Relaxed structures from a DFT study of an adatom of Al on free-standing monolayer GaS

They can include metastable forms and reference structures, such as a clean host or a free molecule. Learned potentials proposed many of the starting structures, and made any amorphous part.

A slab (AlGa72S72, net moment 1 μB), relaxed in HSE06:
145
Lattice="21.5908 0 0 -10.7954 18.6982 0 0 0 21" pbc="T T F"
S 0.005 2.122 7.279
S -8.92 17.615 7.262
S 8.961 17.633 7.28
S 3.608 2.081 7.352
S 7.204 2.077 7.367
S 10.8 2.076 7.377
S 14.397 2.076 7.39
S 17.992 2.078 7.407
S -1.802 5.191 7.383
S 1.8 5.203 7.382
S 5.4 5.198 7.368
S 8.999 5.194 7.373
S 12.598 5.192 7.38
S 16.196 5.192 7.391
S -3.595 8.304 7.385
S 0 8.309 7.382
S 3.598 8.313 7.375
S 7.196 8.311 7.374
S 10.797 8.308 7.373
S 14.397 8.307 7.377
S -5.39 11.417 7.372
S -1.795 11.423 7.378
S 1.801 11.426 7.38
S 5.396 11.426 7.375
S 8.994 11.423 7.368
S 12.599 11.42 7.367
S -7.178 14.524 7.352
S -3.587 14.537 7.37
S 0.006 14.541 7.378
S 3.6 14.544 7.383
S 7.189 14.538 7.382
S 10.797 14.533 7.352
S -5.372 17.653 7.352
S -1.787 17.657 7.372
S 1.806 17.66 7.385
S 5.399 17.663 7.383
Ga -10.759 18.678 8.217
Ga 10.802 -0.001 8.444
Ga 1.793 3.107 8.402
Ga 5.405 3.118 8.425
Ga 9.001 3.116 8.437
Ga 12.596 3.115 8.447
Ga -0.012 6.23 8.446
Ga 3.603 6.237 8.439
Ga 7.199 6.233 8.436
Ga 10.798 6.232 8.44
Ga 14.395 6.232 8.447
Ga -5.394 9.344 8.444
Ga -1.798 9.347 8.447
Ga 1.799 9.348 8.444
Ga 5.397 9.35 8.44
Ga 8.997 9.347 8.436
Ga 12.597 9.345 8.437
Ga -7.189 12.457 8.431
Ga -3.594 12.461 8.439
Ga 0.002 12.464 8.444
Ga 3.599 12.466 8.444
Ga 7.196 12.46 8.439
Ga 10.797 12.458 8.425
Ga -8.981 15.572 8.397
Ga -5.389 15.577 8.424
Ga -1.793 15.58 8.439
Ga 1.802 15.582 8.447
Ga 5.394 15.594 8.447
Ga 9.002 15.591 8.403
Ga -7.181 18.69 8.398
Ga -3.587 18.696 8.431
Ga -1.776 3.081 8.453
Ga 16.189 3.119 8.462
Ga -3.59 6.226 8.455
Ga 3.608 18.695 8.454
Ga 7.239 18.696 8.453
Ga 21.005 0.337 10.512
Ga 3.598 0.011 10.861
Ga 7.196 -0.001 10.891
Ga 10.791 0 10.904
Ga 17.976 0.03 10.908
Ga 1.816 3.115 10.871
Ga 5.412 3.123 10.886
Ga 8.997 3.117 10.898
Ga 12.587 3.118 10.908
Ga 16.167 3.132 10.922
Ga 19.758 3.116 10.909
Ga -3.598 6.239 10.917
Ga -0.015 6.231 10.908
Ga 3.602 6.237 10.898
Ga 7.199 6.234 10.897
Ga 10.794 6.233 10.901
Ga 14.389 6.239 10.908
Ga 1.798 9.349 10.905
Ga 8.996 9.347 10.897
Ga 12.595 9.348 10.898
Ga -5.399 9.353 10.904
Ga -1.8 9.351 10.909
Ga 5.396 9.35 10.901
Ga 10.797 12.45 10.886
Ga -7.196 12.467 10.892
Ga -3.599 12.467 10.9
Ga -0.001 12.466 10.905
Ga 3.598 12.467 10.905
Ga 7.195 12.461 10.898
Ga -5.402 15.585 10.885
Ga -1.801 15.582 10.9
Ga 1.798 15.582 10.909
Ga 5.392 15.596 10.908
Ga 9.006 15.567 10.871
Ga 12.585 15.577 10.86
Ga 3.593 18.695 10.917
S -9.062 17.697 11.795
S 3.606 2.077 11.941
S 1.801 5.185 11.95
S 10.8 14.537 11.941
S -7.207 14.551 11.945
S -5.409 17.665 11.945
S 0.02 2.087 11.988
S 7.196 2.077 11.959
S 10.788 2.078 11.971
S 14.377 2.078 11.983
S 17.965 2.094 11.993
S -1.807 5.213 11.998
S 5.4 5.193 11.962
S 8.994 5.194 11.965
S 12.589 5.197 11.971
S 16.184 5.208 11.983
S -3.603 8.321 11.976
S 0.002 8.311 11.972
S 3.599 8.31 11.969
S 7.197 8.31 11.964
S 10.794 8.312 11.965
S 14.39 8.317 11.971
S -5.402 11.433 11.965
S -1.801 11.431 11.97
S 1.799 11.427 11.97
S 5.399 11.426 11.97
S 8.998 11.426 11.962
S 12.595 11.428 11.959
S -3.606 14.548 11.959
S -0.004 14.543 11.97
S 3.599 14.541 11.972
S 7.206 14.546 11.951
S 8.997 17.637 11.988
S -1.807 17.66 11.965
S 1.788 17.658 11.976
S 5.377 17.657 11.997
Al -10.488 18.52 13.738

A slab (AlGa72S72, charge -1), relaxed in r2SCAN+rVV10:
145
Lattice="21.4627 0 0 -10.7314 18.5873 0 0 0 21" pbc="T T F"
S 14.225 2.016 7.097
S 16.085 5.27 7.125
S 12.5 5.168 7.224
S 10.704 8.269 7.236
S 14.285 8.319 7.213
S 12.503 11.391 7.237
S 3.553 2.058 7.321
S 7.139 2.063 7.288
S 10.708 2.063 7.257
S 17.806 2.074 7.306
S 1.748 5.132 7.347
S 5.327 5.15 7.313
S 8.911 5.158 7.257
S -0.023 8.221 7.334
S 3.546 8.235 7.318
S -3.579 8.284 7.272
S 7.121 8.251 7.28
S 1.78 11.337 7.313
S 5.347 11.344 7.301
S -5.363 11.387 7.256
S -1.781 11.36 7.291
S 8.921 11.361 7.271
S -7.153 14.473 7.274
S -3.565 14.465 7.28
S 0.014 14.454 7.297
S 3.586 14.451 7.309
S 7.143 14.453 7.296
S 10.72 14.48 7.275
S 1.8 17.541 7.284
S -8.938 17.555 7.283
S -5.365 17.561 7.298
S -1.783 17.553 7.277
S -0.05 2.07 7.424
S -1.836 5.108 7.379
S 5.416 17.569 7.398
S 8.891 17.592 7.424
Ga 15.916 3.193 8.22
Ga 10.743 0.004 8.342
Ga 14.31 0.044 8.339
Ga 8.94 3.096 8.345
Ga 12.544 3.082 8.286
Ga 10.717 6.194 8.304
Ga 14.306 6.23 8.261
Ga 8.923 9.287 8.332
Ga 12.497 9.317 8.299
Ga 16.082 9.312 8.317
Ga -3.574 12.398 8.349
Ga 10.718 12.404 8.329
Ga 14.3 12.401 8.327
Ga 7.165 0 8.361
Ga 1.771 3.076 8.45
Ga 5.351 3.08 8.382
Ga -0.057 6.146 8.424
Ga 3.534 6.17 8.403
Ga 7.132 6.183 8.355
Ga 17.832 6.204 8.361
Ga -1.806 9.293 8.374
Ga 1.759 9.267 8.395
Ga 5.339 9.275 8.372
Ga -0.001 12.391 8.375
Ga 3.566 12.383 8.38
Ga 7.139 12.387 8.363
Ga -8.946 15.497 8.357
Ga -5.359 15.491 8.355
Ga -1.777 15.494 8.359
Ga 1.8 15.494 8.376
Ga 5.371 15.484 8.403
Ga 8.927 15.483 8.381
Ga -10.714 18.568 8.408
Ga -7.161 18.581 8.385
Ga 17.86 0.125 8.541
Ga 19.562 3.042 8.557
Ga 16.215 3.328 10.612
Ga 12.65 3.093 10.729
Ga 10.722 6.189 10.738
Ga 14.273 6.265 10.699
Ga 12.495 9.317 10.734
Ga 7.192 0 10.797
Ga 10.775 0.017 10.779
Ga 14.38 0.069 10.782
Ga 5.397 3.076 10.819
Ga 8.994 3.097 10.78
Ga 3.531 6.164 10.842
Ga 7.141 6.18 10.792
Ga 17.806 6.277 10.813
Ga -1.805 9.301 10.811
Ga 1.749 9.256 10.832
Ga 5.34 9.269 10.809
Ga 8.928 9.277 10.768
Ga 16.068 9.331 10.757
Ga -7.158 12.395 10.763
Ga -3.569 12.4 10.787
Ga 0.005 12.401 10.811
Ga 3.564 12.377 10.818
Ga 7.143 12.369 10.801
Ga 10.736 12.371 10.765
Ga 8.976 15.388 10.806
Ga -8.921 15.474 10.798
Ga -5.343 15.485 10.791
Ga -1.763 15.501 10.796
Ga 1.82 15.513 10.812
Ga 5.383 15.471 10.833
Ga -10.655 18.542 10.821
Ga -7.128 18.569 10.829
Ga 1.833 3.053 10.887
Ga 18.696 3.17 10.85
Ga -0.097 6.096 10.856
Ga 17.972 0.048 11.035
S 0.019 2.017 11.798
S 10.813 2.088 11.823
S 14.487 2.144 11.795
S 8.949 5.165 11.847
S 12.521 5.175 11.777
S 15.982 5.303 11.848
S 10.726 8.255 11.819
S 14.264 8.319 11.813
S 8.946 11.336 11.847
S -5.374 11.385 11.845
S 12.517 11.358 11.837
S 3.652 2.033 11.929
S 7.213 2.063 11.871
S 1.751 5.133 11.935
S 5.361 5.15 11.883
S -1.947 5.153 11.899
S -0.047 8.219 11.889
S 3.557 8.242 11.899
S 7.147 8.248 11.862
S -3.624 8.344 11.877
S 1.774 11.34 11.889
S 5.356 11.335 11.881
S -1.787 11.376 11.877
S -7.13 14.442 11.857
S 3.58 14.44 11.895
S 7.166 14.414 11.903
S 10.773 14.397 11.877
S -3.553 14.462 11.865
S 0.022 14.474 11.877
S 9.047 17.414 11.888
S -8.881 17.5 11.918
S -5.319 17.541 11.873
S 5.364 17.527 11.898
S -1.744 17.566 11.865
S 1.841 17.596 11.851
S 18.318 1.689 12.613
Al 20.361 1.158 13.903

A slab (AlGa72S72, charge -1), relaxed in r2SCAN+rVV10:
145
Lattice="21.4627 0 0 -10.7314 18.5873 0 0 0 21" pbc="T T F"
S -8.808 17.478 7.314
S 0.005 2.084 7.454
S 3.583 2.057 7.504
S 7.161 2.065 7.497
S 10.735 2.065 7.512
S 14.311 2.062 7.538
S -1.792 5.172 7.494
S 1.784 5.173 7.527
S 5.363 5.163 7.506
S 8.943 5.165 7.507
S 12.522 5.162 7.517
S 16.101 5.163 7.538
S -3.574 8.252 7.528
S 0.002 8.257 7.528
S 3.577 8.263 7.511
S 7.152 8.263 7.51
S 10.73 8.261 7.507
S 14.311 8.259 7.512
S -5.351 11.345 7.5
S -1.78 11.353 7.514
S 1.792 11.357 7.516
S 5.364 11.359 7.511
S 8.942 11.363 7.507
S 12.524 11.354 7.497
S -7.129 14.429 7.504
S -3.559 14.446 7.501
S 0.01 14.453 7.514
S 3.582 14.457 7.528
S 7.144 14.456 7.527
S 10.742 14.457 7.505
S -5.328 17.547 7.503
S -1.769 17.55 7.501
S 8.929 17.541 7.455
S 1.798 17.556 7.528
S 5.356 17.553 7.494
S 17.884 2.068 7.575
Ga -10.57 18.495 8.481
Ga 7.177 -0.002 8.575
Ga -1.755 3.055 8.628
Ga 1.765 3.077 8.56
Ga 5.364 3.089 8.573
Ga 8.942 3.096 8.578
Ga 12.521 3.095 8.594
Ga 16.095 3.1 8.623
Ga -3.55 6.178 8.604
Ga -0.028 6.178 8.597
Ga 3.572 6.196 8.586
Ga 7.149 6.194 8.579
Ga 10.731 6.197 8.582
Ga 14.312 6.197 8.594
Ga -5.359 9.289 8.588
Ga -1.786 9.288 8.595
Ga 1.789 9.292 8.592
Ga 5.361 9.297 8.585
Ga 8.942 9.3 8.58
Ga 12.522 9.296 8.579
Ga -7.141 12.373 8.575
Ga -3.571 12.386 8.581
Ga 0.005 12.389 8.589
Ga 3.579 12.392 8.592
Ga 7.152 12.396 8.587
Ga 10.739 12.398 8.573
Ga -8.916 15.512 8.551
Ga -5.349 15.481 8.574
Ga -1.78 15.487 8.581
Ga 1.795 15.49 8.595
Ga 5.367 15.523 8.598
Ga 8.948 15.52 8.562
Ga -7.159 18.553 8.551
Ga 0.007 18.585 8.588
Ga 3.606 18.573 8.604
Ga 7.208 18.579 8.625
Ga 20.492 0.563 10.474
Ga 17.844 0.038 11.05
Ga 1.783 3.08 11.002
Ga 5.365 3.091 11.008
Ga 8.936 3.097 11.015
Ga 12.506 3.098 11.029
Ga -3.563 6.2 11.048
Ga -0.031 6.182 11.042
Ga 3.569 6.197 11.02
Ga 7.147 6.195 11.016
Ga 10.727 6.199 11.018
Ga 14.302 6.208 11.029
Ga -5.366 9.301 11.023
Ga -1.787 9.294 11.031
Ga 1.788 9.294 11.027
Ga 5.361 9.297 11.022
Ga 8.941 9.301 11.016
Ga 12.518 9.302 11.015
Ga -7.148 12.388 11.007
Ga -3.576 12.392 11.02
Ga 0.002 12.391 11.026
Ga 3.577 12.393 11.027
Ga 7.15 12.399 11.021
Ga 10.738 12.396 11.008
Ga -8.95 15.547 11.003
Ga -5.366 15.49 11.009
Ga -1.788 15.489 11.02
Ga 1.789 15.489 11.031
Ga 5.362 15.524 11.043
Ga 8.955 15.504 11.003
Ga -7.207 18.566 11.004
Ga -3.57 18.585 11.007
Ga -0.006 18.585 11.023
Ga 3.581 18.573 11.048
Ga 16.058 3.121 11.056
Ga 19.621 3.119 11.052
S 0.014 2.105 12.142
S 3.581 2.055 12.067
S 7.153 2.064 12.087
S 10.716 2.066 12.098
S 14.274 2.064 12.116
S 17.824 2.101 12.147
S 1.789 5.159 12.082
S 5.363 5.159 12.088
S 8.938 5.165 12.089
S 12.51 5.17 12.098
S 16.081 5.193 12.116
S -3.585 8.28 12.104
S 0.004 8.266 12.101
S 3.579 8.261 12.1
S 7.154 8.262 12.09
S 10.728 8.266 12.089
S 14.301 8.275 12.097
S -5.363 11.362 12.096
S -1.787 11.363 12.099
S 1.789 11.359 12.102
S 5.367 11.358 12.101
S 8.946 11.364 12.088
S 12.521 11.362 12.088
S -7.155 14.446 12.054
S -3.575 14.456 12.09
S -0.003 14.454 12.099
S 3.575 14.451 12.101
S 7.158 14.459 12.083
S 10.743 14.459 12.067
S 8.917 17.525 12.14
S -5.356 17.562 12.054
S -1.79 17.552 12.095
S 1.769 17.553 12.104
S -1.805 5.222 12.185
S -8.856 17.504 12.17
S 5.308 17.541 12.184
Al -10.58 18.502 13.686

A slab (AlGa72S72, charge -1), relaxed in HSE06:
145
Lattice="21.5908 0 0 -10.7954 18.6982 0 0 0 21" pbc="T T F"
S 14.312 2.032 7.086
S 16.178 5.303 7.107
S 10.773 2.076 7.241
S 8.962 5.19 7.239
S 12.572 5.201 7.207
S 10.766 8.32 7.216
S 14.37 8.37 7.192
S -5.394 11.457 7.234
S 12.578 11.461 7.215
S 3.571 2.072 7.31
S 7.181 2.077 7.27
S 17.912 2.085 7.3
S 1.756 5.16 7.343
S 5.356 5.181 7.298
S -3.6 8.334 7.255
S -0.023 8.269 7.32
S 3.566 8.283 7.303
S 7.162 8.301 7.262
S -1.79 11.429 7.272
S 1.792 11.405 7.297
S 5.378 11.413 7.284
S 8.973 11.431 7.252
S 0.016 14.542 7.279
S 3.609 14.54 7.296
S 7.187 14.542 7.284
S -7.195 14.562 7.253
S -3.585 14.553 7.26
S 10.784 14.568 7.258
S 1.813 17.649 7.27
S -8.991 17.663 7.271
S -5.396 17.668 7.279
S -1.792 17.66 7.26
S -0.055 2.087 7.426
S -1.848 5.137 7.371
S 5.451 17.677 7.389
S 8.945 17.698 7.413
Ga 16.013 3.215 8.201
Ga 14.389 6.269 8.234
Ga 7.208 0.001 8.334
Ga 10.808 0.006 8.319
Ga 14.396 0.046 8.319
Ga 8.992 3.116 8.318
Ga 12.618 3.103 8.263
Ga 7.173 6.221 8.329
Ga 10.779 6.234 8.277
Ga 17.936 6.243 8.337
Ga -1.816 9.349 8.349
Ga 5.37 9.331 8.347
Ga 8.975 9.344 8.304
Ga 12.57 9.375 8.27
Ga 16.178 9.37 8.289
Ga -7.204 12.476 8.296
Ga -3.594 12.473 8.32
Ga 0 12.466 8.349
Ga 7.182 12.462 8.339
Ga 10.782 12.479 8.301
Ga -8.998 15.59 8.331
Ga -5.389 15.585 8.326
Ga -1.786 15.588 8.332
Ga 1.781 3.092 8.442
Ga 5.382 3.1 8.358
Ga -0.06 6.183 8.407
Ga 3.554 6.206 8.383
Ga 1.77 9.323 8.371
Ga 3.588 12.459 8.356
Ga 1.812 15.588 8.352
Ga 5.404 15.579 8.383
Ga 8.984 15.577 8.36
Ga -10.778 18.68 8.391
Ga -7.201 18.694 8.363
Ga 17.97 0.124 8.526
Ga 19.672 3.062 8.548
Ga 16.313 3.352 10.619
Ga 12.722 3.118 10.73
Ga 10.785 6.229 10.735
Ga 14.353 6.307 10.695
Ga 12.569 9.375 10.728
Ga 7.238 0.001 10.795
Ga 10.841 0.019 10.779
Ga 14.465 0.071 10.785
Ga 5.431 3.095 10.818
Ga 9.047 3.117 10.778
Ga 3.551 6.2 10.845
Ga 7.183 6.218 10.79
Ga 17.907 6.317 10.814
Ga 1.76 9.313 10.832
Ga 5.372 9.325 10.808
Ga 8.981 9.334 10.765
Ga -1.816 9.359 10.809
Ga 16.163 9.389 10.752
Ga 7.186 12.444 10.801
Ga 10.8 12.444 10.761
Ga -7.199 12.469 10.757
Ga -3.59 12.475 10.782
Ga 0.006 12.476 10.809
Ga 3.586 12.453 10.818
Ga 9.036 15.48 10.81
Ga -8.969 15.563 10.795
Ga -5.372 15.577 10.786
Ga -1.772 15.594 10.793
Ga 1.831 15.607 10.813
Ga 5.416 15.565 10.837
Ga -10.709 18.652 10.826
Ga -7.165 18.679 10.831
Ga 1.845 3.063 10.903
Ga 18.813 3.185 10.871
Ga -0.101 6.134 10.863
Ga 18.088 0.039 11.044
S 0.044 2.008 11.825
S 10.875 2.103 11.813
S 14.566 2.161 11.787
S 9.002 5.197 11.835
S 12.593 5.211 11.769
S 16.071 5.345 11.84
S 10.789 8.307 11.806
S 14.347 8.374 11.8
S 9 11.405 11.836
S 12.593 11.427 11.823
S -5.406 11.455 11.831
S -7.168 14.525 11.844
S 1.851 17.702 11.844
S 3.684 2.043 11.925
S 7.258 2.075 11.861
S -1.967 5.195 11.9
S 1.76 5.164 11.932
S 5.394 5.181 11.874
S -0.047 8.273 11.882
S 3.578 8.292 11.891
S 7.19 8.298 11.852
S -3.647 8.398 11.866
S -1.798 11.446 11.865
S 1.785 11.409 11.88
S 5.389 11.403 11.871
S -3.573 14.548 11.852
S 3.601 14.527 11.889
S 7.211 14.5 11.895
S 10.843 14.479 11.868
S 0.022 14.561 11.867
S 9.11 17.516 11.889
S -8.925 17.596 11.909
S -5.346 17.644 11.863
S 5.396 17.633 11.895
S -1.754 17.671 11.855
S 18.46 1.68 12.618
Al 20.485 1.063 13.914

A slab (AlGa72S72, charge -2, net moment 1 μB), relaxed in r2SCAN+rVV10:
145
Lattice="21.4627 0 0 -10.7314 18.5873 0 0 0 21" pbc="T T F"
S 0.087 2.116 7.232
S 17.896 2.147 7.225
S -1.772 5.26 7.229
S -8.851 17.521 7.229
S 9.019 17.523 7.225
S 3.627 2.044 7.278
S 7.18 2.065 7.335
S 1.795 5.217 7.278
S 5.376 5.17 7.325
S 16.091 5.174 7.348
S -3.583 8.279 7.341
S 0.01 8.298 7.331
S 3.59 8.284 7.336
S -5.366 11.359 7.348
S -1.789 11.369 7.346
S 1.79 11.37 7.35
S -7.142 14.443 7.341
S 10.738 14.447 7.349
S -3.569 14.451 7.346
S -5.329 17.545 7.33
S -1.778 17.551 7.349
S 5.36 17.552 7.284
S 14.322 2.047 7.379
S 10.744 2.06 7.355
S 8.951 5.164 7.351
S 12.524 5.155 7.359
S 7.159 8.268 7.352
S 10.733 8.263 7.36
S 14.305 8.263 7.35
S 5.368 11.373 7.356
S 8.938 11.367 7.36
S 12.52 11.355 7.351
S -0.001 14.456 7.36
S 3.577 14.45 7.382
S 7.145 14.478 7.379
S 1.783 17.558 7.382
Ga 0.047 0.028 8.302
Ga -1.742 3.125 8.302
Ga 1.852 3.135 8.346
Ga 7.169 -0.002 8.414
Ga 5.364 3.092 8.391
Ga 8.958 3.09 8.422
Ga 12.548 3.074 8.432
Ga 16.159 3.064 8.387
Ga -3.55 6.184 8.385
Ga -0.012 6.208 8.374
Ga 3.571 6.198 8.391
Ga 7.154 6.196 8.414
Ga 10.741 6.19 8.428
Ga 14.319 6.191 8.424
Ga -5.366 9.294 8.421
Ga -1.786 9.299 8.411
Ga 1.794 9.307 8.415
Ga 5.367 9.311 8.423
Ga 8.943 9.306 8.428
Ga 12.526 9.297 8.429
Ga -7.154 12.392 8.421
Ga -3.577 12.392 8.422
Ga 0.003 12.395 8.426
Ga 3.576 12.407 8.436
Ga 7.148 12.428 8.433
Ga 10.732 12.404 8.425
Ga -8.939 15.519 8.386
Ga -5.36 15.489 8.411
Ga -1.784 15.491 8.426
Ga 1.8 15.496 8.431
Ga 5.366 15.627 8.408
Ga 8.944 15.561 8.388
Ga 3.696 18.519 8.408
Ga -7.149 18.571 8.374
Ga 0.013 18.579 8.435
Ga 18.811 0.534 8.763
Ga 21.425 0.028 10.718
Ga 19.679 3.05 10.718
Ga 7.143 -0.001 10.848
Ga 1.767 3.085 10.775
Ga 5.333 3.092 10.822
Ga 16.076 3.072 10.836
Ga -3.549 6.162 10.829
Ga -0.029 6.17 10.819
Ga 3.555 6.171 10.822
Ga -1.793 9.283 10.847
Ga 1.781 9.285 10.849
Ga -8.959 15.531 10.829
Ga -5.377 15.491 10.847
Ga 8.91 15.485 10.837
Ga 6.931 18.457 10.779
Ga -7.191 18.576 10.818
Ga 8.937 3.088 10.859
Ga 12.52 3.079 10.865
Ga 7.145 6.191 10.851
Ga 10.734 6.189 10.864
Ga 14.313 6.185 10.858
Ga 5.354 9.294 10.859
Ga 8.937 9.3 10.864
Ga 12.521 9.294 10.866
Ga 16.095 9.286 10.856
Ga -3.584 12.388 10.859
Ga -0.007 12.382 10.864
Ga 3.563 12.379 10.868
Ga 7.138 12.402 10.866
Ga 10.724 12.401 10.859
Ga 14.301 12.394 10.856
Ga -1.8 15.488 10.864
Ga 1.773 15.481 10.87
Ga 5.316 15.518 10.862
Ga 3.577 18.531 10.862
Ga -0.018 18.581 10.867
S -0.047 2.038 11.89
S 14.296 2.043 11.93
S 17.907 2.049 11.908
S 3.556 2.06 11.882
S 7.137 2.068 11.916
S 10.718 2.064 11.945
S 1.773 5.147 11.882
S -1.784 5.15 11.918
S 5.353 5.156 11.908
S 8.935 5.162 11.929
S 12.519 5.158 11.939
S 16.105 5.153 11.909
S -3.581 8.243 11.911
S -0.005 8.245 11.906
S 3.57 8.245 11.917
S 7.149 8.255 11.929
S 10.728 8.259 11.936
S 14.307 8.256 11.938
S -1.8 11.347 11.932
S 1.773 11.339 11.941
S 5.358 11.348 11.946
S -5.372 11.355 11.931
S 8.937 11.361 11.94
S 12.515 11.36 11.938
S -0.025 14.443 11.943
S 3.547 14.426 11.948
S -7.171 14.463 11.911
S -3.593 14.453 11.932
S 7.129 14.458 11.931
S 10.726 14.469 11.91
S 1.747 17.544 11.947
S -8.951 17.566 11.919
S -5.381 17.559 11.906
S -1.813 17.551 11.941
S 8.941 17.582 11.909
S 5.235 17.48 12.125
Al 19.099 0.7 13.775

A slab (AlGa72S72, charge -2, net moment 1 μB), relaxed in r2SCAN+rVV10:
145
Lattice="21.4627 0 0 -10.7314 18.5873 0 0 0 21" pbc="T T F"
S 9.062 17.44 7.198
S 7.135 8.252 7.348
S 10.728 8.266 7.345
S 8.872 11.346 7.26
S 12.594 11.335 7.256
S 10.754 14.345 7.348
S -0.009 2.05 7.374
S 3.57 2.05 7.366
S 7.153 2.065 7.376
S 10.737 2.062 7.403
S 17.894 2.051 7.358
S 16.098 5.148 7.365
S -1.8 5.161 7.393
S 1.775 5.154 7.369
S 5.353 5.156 7.362
S 8.941 5.162 7.367
S 12.526 5.159 7.391
S 14.32 8.24 7.366
S -3.575 8.251 7.383
S -0.007 8.26 7.372
S 3.562 8.259 7.365
S -5.344 11.354 7.367
S -1.786 11.36 7.378
S 1.776 11.362 7.373
S 5.34 11.364 7.366
S -7.138 14.453 7.374
S -3.572 14.459 7.382
S 0.002 14.463 7.401
S 3.566 14.463 7.404
S 7.152 14.466 7.394
S -8.924 17.511 7.401
S 5.363 17.545 7.358
S -5.354 17.552 7.371
S -1.782 17.56 7.398
S 1.79 17.559 7.375
S 14.317 2.058 7.46
Ga 1.771 3.08 8.439
Ga 5.354 3.092 8.439
Ga -0.017 6.19 8.448
Ga 3.563 6.192 8.436
Ga 7.147 6.2 8.431
Ga 10.737 6.208 8.434
Ga 1.777 9.298 8.444
Ga 5.359 9.299 8.43
Ga 8.943 9.329 8.404
Ga 12.521 9.32 8.407
Ga 16.094 9.283 8.441
Ga 10.734 12.215 8.408
Ga 7.158 12.393 8.424
Ga 14.307 12.372 8.419
Ga 12.487 15.412 8.442
Ga 9.006 15.451 8.423
Ga 7.302 18.478 8.433
Ga 10.694 18.538 8.4
Ga -7.151 18.569 8.443
Ga 7.158 0.001 8.455
Ga 14.386 -0.001 8.546
Ga 16.14 3.026 8.54
Ga 8.947 3.1 8.451
Ga 12.528 3.1 8.491
Ga 19.64 3.071 8.456
Ga 14.342 6.177 8.456
Ga 17.849 6.171 8.461
Ga -1.797 9.29 8.45
Ga -3.573 12.388 8.452
Ga -0.002 12.395 8.459
Ga 3.564 12.4 8.456
Ga -5.364 15.489 8.451
Ga -1.786 15.493 8.464
Ga 1.792 15.53 8.476
Ga 5.368 15.526 8.468
Ga 0.037 18.574 8.473
Ga 16.981 0.522 10.495
Ga 21.37 0.001 10.839
Ga 8.952 9.346 10.835
Ga 12.483 9.356 10.836
Ga 10.693 12.438 10.827
Ga 3.599 0.03 10.877
Ga 7.145 0.007 10.89
Ga 1.766 3.094 10.873
Ga 5.354 3.11 10.876
Ga 8.934 3.108 10.886
Ga 12.501 3.12 10.924
Ga 19.614 3.082 10.898
Ga -0.023 6.201 10.882
Ga 3.563 6.2 10.873
Ga 7.147 6.215 10.867
Ga 10.726 6.223 10.869
Ga 14.314 6.221 10.899
Ga 17.844 6.192 10.907
Ga -1.802 9.299 10.885
Ga 1.777 9.302 10.881
Ga 5.364 9.307 10.867
Ga 16.079 9.299 10.878
Ga -3.588 12.396 10.888
Ga -0.008 12.395 10.893
Ga 3.565 12.407 10.888
Ga 7.168 12.41 10.861
Ga 14.28 12.391 10.863
Ga -5.377 15.497 10.887
Ga -1.796 15.494 10.901
Ga 1.783 15.527 10.922
Ga 8.969 15.548 10.874
Ga 12.491 15.458 10.88
Ga 5.365 15.554 10.907
Ga 0.005 18.579 10.916
Ga 14.301 0.01 10.962
Ga 16.085 3.117 10.956
S -0.009 2.058 11.934
S 1.778 5.165 11.946
S 5.359 5.176 11.944
S 8.931 5.183 11.944
S 3.572 8.266 11.943
S 7.152 8.275 11.928
S 10.716 8.293 11.922
S 14.273 8.306 11.938
S -5.382 11.37 11.945
S 5.363 11.368 11.939
S 8.934 11.37 11.948
S 12.489 11.394 11.936
S -7.161 14.457 11.948
S 7.177 14.472 11.919
S -8.945 17.574 11.892
S 3.571 2.084 11.958
S 7.137 2.079 11.957
S 10.696 2.074 11.977
S 14.252 2.105 12.022
S 17.89 2.124 12.049
S -1.796 5.18 11.953
S 12.496 5.206 11.965
S 16.065 5.252 12.049
S -3.588 8.282 11.957
S -0.007 8.269 11.957
S -1.801 11.363 11.963
S 1.779 11.357 11.965
S -3.592 14.461 11.966
S -0.015 14.451 11.97
S 3.569 14.454 11.963
S -5.374 17.562 11.968
S -1.818 17.56 11.97
S 10.736 14.576 12.107
S 1.71 17.541 12.063
S 5.327 17.525 12.061
S 9.003 17.546 12.051
Al 10.538 16.748 13.802
